Relaxed point defects in PdSeBa (Cmcm)

Each is one defect in a periodic cell, named by the atoms that it adds and removes. Nearby atoms may have rearranged, and its site needn't be the most stable one. Unless it was free, the lattice is the bulk crystal's, which may come from another functional.

One Se vacancy (Ba24Pd24Se23), relaxed in r2SCAN:
71
Lattice="0 8.0959 -6.451 0 -16.1918 0 -19.2088 0 0" pbc="T T T"
Pd -9.604 -4.072 -6.36
Pd -16.097 -4.086 -6.256
Pd -3.111 -4.086 -6.256
Pd -9.604 4.043 -6.337
Pd 0.001 -7.704 -5.765
Se 0.001 2.167 -5.09
Se -9.604 -2.099 -4.853
Ba -16.071 1.398 -4.868
Ba -3.136 1.398 -4.868
Ba 0.001 5.51 -4.883
Se -15.975 5.842 -4.893
Se -3.233 5.842 -4.893
Ba -16.177 -6.885 -4.817
Ba -3.031 -6.885 -4.817
Ba -9.604 -6.811 -4.843
Se -12.874 -6.415 -4.847
Se -6.333 -6.415 -4.847
Ba -12.796 -2.835 -4.846
Ba -6.411 -2.835 -4.846
Ba 0.001 -2.544 -4.768
Se -15.998 -2.078 -4.801
Se -3.21 -2.078 -4.801
Ba -9.604 1.292 -4.845
Se -12.833 1.861 -4.843
Se -6.374 1.861 -4.843
Ba -12.778 5.352 -4.845
Ba -6.43 5.352 -4.845
Se -9.604 6.02 -4.836
Pd 0.001 0.216 -3.587
Pd -9.604 -4.076 -3.356
Pd -16.124 -4.03 -3.262
Pd -3.084 -4.03 -3.262
Pd -9.604 4.046 -3.325
Pd -15.997 -12.114 -3.168
Pd -3.211 -12.114 -3.168
Pd -12.803 -0.023 -3.231
Pd -6.405 -0.023 -3.231
Pd 0.001 -7.966 -3.131
Pd -12.828 -8.107 -3.047
Pd -6.38 -8.107 -3.047
Ba 0.001 -5.296 -1.804
Se -16.024 -5.959 -1.688
Se -3.183 -5.959 -1.688
Se -12.765 -1.984 -1.685
Se -6.443 -1.984 -1.685
Se -9.604 -13.948 -1.625
Ba -12.817 -13.449 -1.618
Ba -6.391 -13.449 -1.618
Se -12.806 -10.071 -1.554
Se -6.402 -10.071 -1.554
Ba -16.021 -9.398 -1.604
Ba -9.604 -9.371 -1.607
Ba -3.186 -9.398 -1.604
Se -9.604 -5.829 -1.612
Ba -12.827 -5.366 -1.62
Ba -6.381 -5.366 -1.62
Ba -9.604 -1.28 -1.631
Ba -15.925 -1.204 -1.632
Ba -3.282 -1.204 -1.632
Se -16.015 -13.956 -1.536
Se -3.193 -13.956 -1.536
Ba 0.001 -13.528 -1.498
Se 0.001 -10.015 -1.534
Se 0.001 -1.054 -1.48
Pd -16.026 -3.965 -0.231
Pd -3.182 -3.965 -0.231
Pd -12.815 -0.009 -0.198
Pd -6.392 -0.009 -0.198
Pd 0.001 -8.001 -0.067
Pd -12.816 -8.121 -0.001
Pd -6.392 -8.121 -0.001
